Relaxed point defects in GeS (P21/m)

Each is one defect in a periodic cell, named by the atoms that it adds and removes. Nearby atoms may have rearranged, and its site needn't be the most stable one. Unless it was free, the lattice is the bulk crystal's, which may come from another functional.

One interstitial Ge atom (Ge49S48, charge +3, atomic moments summing to 0.7 μB), loosely relaxed in r2SCAN+rVV10:
97
Lattice="-2.1238 0 11.0196 -1.0619 -10.8562 5.5098 15.6788 0 5.4903" pbc="T T T"
Ge 0.66 -0.9 2.031
S 2.192 -2.691 2.711
S 4.741 -0.878 4.335
S 4.825 -4.507 4.358
Ge 2.043 -6.329 5.138
Ge 6.267 -2.712 5.099
S 0.402 -8.122 5.209
S 0.445 -4.514 5.224
Ge 2.063 -2.704 5.164
S 0.413 -0.914 5.215
Ge 8.4 -4.499 5.848
Ge 12.588 -0.912 5.895
Ge 8.48 -0.935 6.028
S 9.861 -2.706 6.686
Ge 3.569 -7.894 7.348
S 5.385 -6.306 7.348
S 5.481 -2.691 7.347
Ge 3.802 -4.448 7.382
Ge 3.79 -0.934 7.364
Ge -0.413 -8.118 7.53
Ge -0.37 -4.505 7.541
Ge -0.404 -0.896 7.533
S 1.075 -9.931 8.19
S 1.125 -6.318 8.208
S 1.117 -2.69 8.21
S 12.333 -4.572 8.289
S 12.456 -0.914 8.33
Ge 6.73 -10.127 8.824
Ge 13.912 -6.332 8.983
Ge 9.919 -6.164 9.024
Ge 13.887 -2.749 8.995
Ge 10.088 -9.989 9.104
S 8.183 -4.521 9.123
S 8.164 -8.281 9.228
Ge 9.773 -2.666 9.166
S 8.085 -0.902 9.19
S 3.616 -8.083 9.838
S 3.753 -0.894 9.823
S 3.756 -4.499 9.872
Ge 0.973 -9.946 10.646
Ge 4.883 -9.878 10.593
Ge 5.175 -6.289 10.612
Ge 0.998 -2.703 10.647
Ge 5.187 -2.699 10.623
S -0.629 -8.115 10.728
Ge 1.023 -6.325 10.669
S -0.6 -4.515 10.729
S -0.651 -0.912 10.727
S 13.159 -9.958 11.322
S 13.092 -6.334 11.293
S 13.069 -2.741 11.299
Ge 11.5 -8.171 11.399
Ge 7.344 -4.561 11.364
Ge 11.46 -4.541 11.361
Ge 11.459 -0.905 11.38
Ge 7.327 -8.188 11.528
Ge 7.335 -0.934 11.456
S 8.752 -6.396 12.147
S 8.791 -2.762 12.122
S 8.819 -9.952 12.25
S 4.396 -9.949 12.843
Ge 2.731 -8.07 12.88
S 4.407 -6.297 12.864
Ge 2.744 -4.512 12.906
S 4.351 -2.653 12.866
Ge 2.569 -1.001 12.867
Ge -1.455 -8.127 13.042
Ge -1.425 -4.512 13.044
S 0.028 -9.945 13.704
S 0.068 -6.328 13.729
S 11.402 -8.163 13.838
S 11.349 -4.547 13.804
S 11.383 -0.927 13.844
Ge 12.902 -9.971 14.52
Ge 12.88 -6.355 14.495
Ge 12.877 -2.747 14.511
Ge 8.71 -6.406 14.64
S 7.116 -4.561 14.638
Ge 8.927 -2.97 14.558
Ge 8.68 -9.966 14.721
S 7.029 -8.162 14.693
S 7.377 -1.019 14.791
S 2.699 -8.128 15.318
Ge 4.155 -9.936 15.912
Ge -0.099 -9.945 16.143
Ge 4.117 -6.308 16.131
S 12.044 -9.966 16.817
S 12.046 -6.338 16.801
Ge 10.412 -4.553 16.846
S 12.049 -2.759 16.823
Ge 10.424 -8.161 16.867
Ge 6.257 -8.126 16.945
S 7.699 -6.298 17.633
S 7.742 -9.956 17.677
S 3.03 -9.836 18.126
S 10.337 -8.162 19.33
Ge 11.842 -9.967 20.022

S in place of one Ge atom (Ge47S49, charge +2), relaxed in r2SCAN+rVV10:
96
Lattice="-2.1238 0 11.0196 -1.0619 -10.8562 5.5098 15.6788 0 5.4903" pbc="T T T"
Ge 0.719 -0.885 2.05
S 2.249 -2.682 2.739
S 4.831 -4.526 4.398
S 4.837 -0.877 4.451
S 0.465 -8.146 5.227
Ge 2.095 -6.338 5.154
S 0.474 -4.523 5.229
Ge 2.097 -2.716 5.19
Ge 6.214 -2.726 5.224
S 0.478 -0.912 5.243
Ge 8.352 -4.513 5.836
Ge 8.353 -0.882 5.811
Ge 12.542 -0.909 5.801
S 9.75 -2.688 6.606
S 4.084 -8.141 7.2
S 5.369 -9.751 7.387
S 5.373 -6.541 7.375
S 5.396 -2.796 7.441
Ge -0.363 -8.14 7.537
Ge 3.672 -4.525 7.501
Ge 3.805 -0.9 7.463
Ge -0.35 -4.534 7.555
Ge -0.336 -0.904 7.564
S 1.147 -9.934 8.225
S 1.139 -6.341 8.22
S 1.182 -2.734 8.242
S 12.432 -4.532 8.257
S 12.423 -0.909 8.255
Ge 13.936 -6.337 8.931
Ge 13.924 -2.719 8.925
Ge 9.74 -9.963 9.086
S 8.101 -8.14 9.098
Ge 9.745 -6.329 9.084
S 8.063 -4.544 9.095
Ge 9.718 -2.73 9.088
S 8.081 -0.916 9.117
S 3.78 -4.562 9.947
S 3.763 -0.907 9.928
S 3.702 -8.15 10.256
Ge 1.029 -9.952 10.676
S -0.591 -8.144 10.743
Ge 1.042 -6.346 10.672
Ge 1.046 -2.717 10.693
Ge 5.154 -2.701 10.731
S -0.588 -0.916 10.738
Ge 5.154 -9.904 10.789
Ge 5.158 -6.396 10.777
S -0.564 -4.522 10.755
S 13.113 -9.96 11.246
S 13.114 -6.332 11.248
S 13.098 -2.717 11.243
Ge 7.324 -8.145 11.305
Ge 11.494 -8.145 11.311
Ge 7.292 -4.546 11.324
Ge 11.478 -4.525 11.313
Ge 7.296 -0.91 11.344
Ge 11.48 -0.908 11.316
S 8.707 -9.939 12.122
S 8.706 -6.351 12.123
S 8.691 -2.741 12.122
Ge 2.869 -8.137 12.764
S 4.339 -2.643 12.949
S 4.454 -10.008 13.015
S 4.466 -6.286 13.009
Ge 2.758 -4.52 12.964
Ge 2.61 -0.895 13.013
Ge -1.43 -8.134 13.052
Ge -1.392 -4.506 13.067
S 0.072 -9.943 13.732
S 0.072 -6.324 13.732
S 11.375 -8.15 13.767
S 11.362 -4.537 13.764
S 11.373 -0.915 13.768
Ge 12.866 -9.962 14.434
Ge 12.866 -6.338 14.436
Ge 12.864 -2.728 14.437
Ge 8.678 -9.965 14.604
S 7.046 -8.141 14.605
Ge 8.67 -6.323 14.603
S 7.006 -4.508 14.624
Ge 8.644 -2.707 14.602
S 6.99 -0.88 14.6
S 2.754 -8.146 15.333
Ge 4.107 -9.904 16.126
Ge 4.11 -6.388 16.103
Ge -0.034 -9.954 16.171
S 12.051 -9.959 16.756
Ge 6.253 -8.138 16.82
Ge 10.43 -8.145 16.828
S 12.049 -6.328 16.757
Ge 10.415 -4.526 16.825
S 12.036 -2.719 16.754
S 7.641 -9.947 17.628
S 7.641 -6.329 17.624
S 10.321 -8.152 19.281
Ge 11.814 -9.965 19.95

S in place of one Ge atom (Ge47S49, charge +1, atomic moments summing to 0.7 μB), loosely relaxed in r2SCAN+rVV10:
96
Lattice="-2.1238 0 11.0196 -1.0619 -10.8562 5.5098 15.6788 0 5.4903" pbc="T T T"
Ge 0.714 -0.885 2.051
S 2.234 -2.688 2.734
S 4.812 -4.537 4.386
S 4.815 -0.897 4.434
S 0.463 -8.146 5.232
Ge 2.098 -6.335 5.156
S 0.47 -4.523 5.233
Ge 2.101 -2.717 5.189
Ge 6.22 -2.738 5.188
S 0.479 -0.911 5.246
Ge 12.531 -0.909 5.803
Ge 8.355 -4.52 5.87
Ge 8.349 -0.893 5.852
S 9.778 -2.704 6.621
S 4.059 -8.141 7.168
S 5.351 -9.748 7.358
S 5.354 -6.542 7.35
S 5.4 -2.799 7.418
Ge -0.366 -8.142 7.542
Ge 3.679 -4.524 7.499
Ge 3.822 -0.899 7.453
Ge -0.354 -4.534 7.558
Ge -0.347 -0.904 7.563
S 1.14 -9.936 8.229
S 1.133 -6.343 8.224
S 1.167 -2.729 8.239
S 12.439 -4.532 8.261
S 12.433 -0.909 8.26
Ge 13.939 -6.338 8.935
Ge 13.93 -2.719 8.93
Ge 9.729 -9.959 9.094
S 8.097 -8.139 9.126
Ge 9.731 -6.329 9.093
S 8.063 -4.54 9.116
Ge 9.712 -2.731 9.092
S 8.082 -0.915 9.135
S 3.754 -4.545 9.933
S 3.747 -0.898 9.909
S 3.699 -8.151 10.243
Ge 1.041 -9.952 10.685
Ge 5.169 -9.912 10.735
S -0.585 -8.143 10.748
Ge 5.172 -6.387 10.727
Ge 1.053 -6.345 10.68
Ge 1.051 -2.715 10.693
Ge 5.158 -2.695 10.696
S -0.591 -0.914 10.74
S -0.563 -4.522 10.756
S 13.107 -9.959 11.248
S 13.107 -6.331 11.249
S 13.095 -2.717 11.244
Ge 11.483 -8.144 11.312
Ge 11.466 -4.524 11.314
Ge 11.47 -0.908 11.317
Ge 7.315 -8.143 11.354
Ge 7.287 -4.535 11.361
Ge 7.295 -0.905 11.377
S 8.724 -9.948 12.136
S 8.723 -6.337 12.135
S 8.717 -2.725 12.134
Ge 2.886 -8.141 12.73
S 4.34 -2.641 12.926
S 4.463 -10.016 12.983
S 4.47 -6.279 12.976
Ge 2.767 -4.526 12.956
Ge 2.618 -0.897 13.009
Ge -1.435 -8.135 13.052
Ge -1.401 -4.509 13.065
S 0.061 -9.944 13.733
S 0.061 -6.327 13.734
S 11.381 -8.15 13.771
S 11.37 -4.534 13.769
S 11.38 -0.915 13.773
Ge 12.872 -9.961 14.44
Ge 12.87 -6.337 14.441
Ge 12.87 -2.727 14.442
Ge 8.67 -9.965 14.605
S 7.045 -8.141 14.628
Ge 8.665 -6.321 14.604
S 7.012 -4.508 14.646
Ge 8.644 -2.704 14.605
S 6.996 -0.883 14.625
S 2.755 -8.142 15.306
Ge 4.117 -9.898 16.085
Ge 4.12 -6.387 16.074
Ge -0.03 -9.956 16.173
S 12.048 -9.959 16.758
Ge 10.422 -8.145 16.828
S 12.047 -6.329 16.759
Ge 10.407 -4.525 16.826
S 12.035 -2.718 16.756
Ge 6.253 -8.14 16.859
S 7.665 -9.946 17.644
S 7.666 -6.334 17.641
S 10.325 -8.152 19.284
Ge 11.816 -9.964 19.954

Ge in place of one S atom (Ge49S47, charge -2), loosely relaxed in r2SCAN+rVV10:
96
Lattice="-2.1238 0 11.0196 -1.0619 -10.8562 5.5098 15.6788 0 5.4903" pbc="T T T"
Ge 0.656 -0.92 2.048
S 2.15 -2.712 2.717
S 4.845 -4.531 4.334
S 4.857 -0.983 4.346
Ge 6.298 -2.754 5.089
S 0.457 -8.146 5.219
Ge 2.082 -6.337 5.192
S 0.388 -4.53 5.239
Ge 2.01 -2.707 5.189
S 0.432 -0.929 5.237
Ge 8.396 -4.51 5.933
Ge 12.492 -0.909 5.86
Ge 8.273 -0.815 5.88
S 9.819 -2.725 6.677
S 5.391 -9.93 7.312
Ge 3.71 -8.142 7.305
S 5.4 -6.372 7.317
S 5.497 -2.737 7.337
Ge 3.835 -4.517 7.383
Ge 3.869 -0.912 7.369
Ge -0.371 -8.136 7.534
Ge -0.374 -0.891 7.497
Ge -0.408 -4.505 7.566
S 1.114 -9.97 8.153
S 1.122 -6.309 8.153
S 1.088 -2.708 8.222
S 12.461 -4.542 8.318
S 12.461 -0.907 8.323
Ge 13.951 -6.348 8.965
Ge 13.976 -2.721 9.026
Ge 9.705 -9.946 9.129
S 8.069 -8.14 9.15
Ge 9.705 -6.342 9.128
Ge 9.712 -2.744 9.115
S 8.065 -4.549 9.151
S 8.105 -0.906 9.18
Ge 3.491 -8.153 9.824
S 3.782 -4.464 9.849
S 3.767 -0.907 9.837
Ge 5.109 -9.91 10.59
Ge 1.343 -9.818 10.576
Ge 1.348 -6.492 10.586
Ge 5.103 -6.386 10.584
Ge 5.22 -2.684 10.587
S -0.359 -8.152 10.744
S -0.611 -4.51 10.738
Ge 0.961 -2.732 10.689
S -0.663 -0.907 10.749
S 13.073 -9.948 11.28
Ge 11.439 -8.145 11.345
S 13.079 -6.348 11.279
S 13.066 -2.725 11.303
Ge 7.231 -8.141 11.384
Ge 7.204 -4.612 11.382
Ge 11.434 -4.531 11.361
Ge 7.325 -0.919 11.438
Ge 11.443 -0.906 11.381
S 8.708 -9.928 12.164
S 8.703 -6.344 12.166
S 8.756 -2.702 12.178
S 4.425 -2.708 12.836
S 4.464 -9.989 12.892
Ge 2.883 -8.149 12.903
S 4.459 -6.313 12.89
Ge 2.799 -4.531 12.887
Ge 2.761 -0.924 12.895
Ge -1.345 -8.134 13.023
Ge -1.422 -4.539 13.001
S 0.072 -9.952 13.74
S 0.087 -6.326 13.741
S 11.358 -8.151 13.8
S 11.393 -4.542 13.825
S 11.404 -0.903 13.828
Ge 12.878 -9.955 14.488
Ge 12.869 -6.347 14.483
Ge 12.908 -2.733 14.527
Ge 8.67 -9.958 14.618
Ge 8.663 -6.325 14.622
Ge 8.649 -2.685 14.62
S 7.039 -8.142 14.688
S 7.04 -4.513 14.691
S 7.005 -0.879 14.663
S 2.745 -8.147 15.335
Ge 4.14 -9.958 16.123
Ge 4.149 -6.339 16.128
Ge -0.038 -9.955 16.204
S 12.041 -9.944 16.793
S 12.024 -6.344 16.791
S 12 -2.711 16.809
Ge 6.247 -8.145 16.937
Ge 10.392 -8.147 16.861
Ge 10.368 -4.527 16.894
S 7.703 -9.941 17.692
S 7.711 -6.353 17.684
S 10.321 -8.153 19.312
Ge 11.829 -9.958 19.992

Ge in place of one S atom (Ge49S47, charge -1, atomic moments summing to 0.6 μB), relaxed in r2SCAN+rVV10:
96
Lattice="-2.1238 0 11.0196 -1.0619 -10.8562 5.5098 15.6788 0 5.4903" pbc="T T T"
Ge 0.666 -0.921 2.05
S 2.163 -2.712 2.722
S 4.862 -4.519 4.342
S 4.86 -0.97 4.346
Ge 6.296 -2.742 5.108
S 0.475 -8.148 5.234
Ge 2.099 -6.341 5.199
S 0.408 -4.529 5.246
Ge 2.035 -2.72 5.191
S 0.46 -0.916 5.242
Ge 8.381 -4.512 5.901
Ge 12.507 -0.911 5.854
Ge 8.303 -0.83 5.858
S 9.783 -2.691 6.655
S 5.425 -9.93 7.318
Ge 3.75 -8.141 7.292
S 5.432 -6.375 7.324
S 5.498 -2.739 7.349
Ge 3.852 -4.531 7.379
Ge 3.849 -0.933 7.389
Ge -0.372 -8.138 7.549
Ge -0.365 -0.89 7.517
Ge -0.402 -4.504 7.563
S 1.115 -9.964 8.185
S 1.117 -6.311 8.183
S 1.097 -2.71 8.227
S 12.457 -4.533 8.311
S 12.454 -0.911 8.315
Ge 13.939 -6.345 8.968
Ge 13.97 -2.719 9.009
Ge 9.722 -9.949 9.115
S 8.087 -8.138 9.14
Ge 9.725 -6.339 9.115
S 8.077 -4.546 9.137
Ge 9.715 -2.73 9.108
S 8.094 -0.907 9.16
Ge 3.504 -8.143 9.808
S 3.802 -4.469 9.854
S 3.792 -0.925 9.855
Ge 1.233 -9.88 10.618
Ge 5.062 -9.92 10.609
Ge 1.23 -6.423 10.623
Ge 5.069 -6.369 10.604
Ge 5.232 -2.693 10.623
S -0.595 -4.524 10.747
Ge 0.981 -2.723 10.694
S -0.431 -8.15 10.752
S -0.645 -0.91 10.756
S 13.078 -9.95 11.28
Ge 11.44 -8.147 11.346
S 13.082 -6.345 11.281
S 13.094 -2.72 11.298
Ge 7.245 -8.142 11.367
Ge 7.236 -4.602 11.363
Ge 11.454 -4.527 11.356
Ge 7.312 -0.923 11.41
Ge 11.459 -0.909 11.368
S 8.722 -9.928 12.159
S 8.723 -6.344 12.165
S 8.711 -2.736 12.168
S 4.423 -9.99 12.892
Ge 2.829 -8.148 12.897
S 4.425 -6.312 12.888
Ge 2.787 -4.516 12.897
S 4.432 -2.709 12.857
Ge 2.784 -0.908 12.886
Ge -1.361 -8.138 13.047
Ge -1.417 -4.538 13.027
S 0.085 -9.95 13.745
S 0.092 -6.326 13.743
S 11.359 -8.151 13.8
S 11.391 -4.537 13.816
S 11.399 -0.913 13.818
Ge 12.87 -9.956 14.48
Ge 12.866 -6.345 14.478
Ge 12.901 -2.731 14.511
Ge 8.666 -9.955 14.615
Ge 8.661 -6.331 14.62
Ge 8.637 -2.699 14.62
S 7.008 -0.877 14.646
S 7.034 -8.139 14.671
S 7.024 -4.518 14.668
S 2.753 -8.148 15.341
Ge 4.156 -9.955 16.123
Ge 4.159 -6.341 16.128
Ge -0.024 -9.954 16.211
S 12.035 -9.947 16.791
S 12.025 -6.342 16.789
S 12.019 -2.715 16.802
Ge 6.248 -8.145 16.919
Ge 10.391 -8.148 16.859
Ge 10.388 -4.527 16.879
S 7.689 -9.959 17.675
S 7.693 -6.337 17.672
S 10.312 -8.153 19.312
Ge 11.819 -9.959 19.991
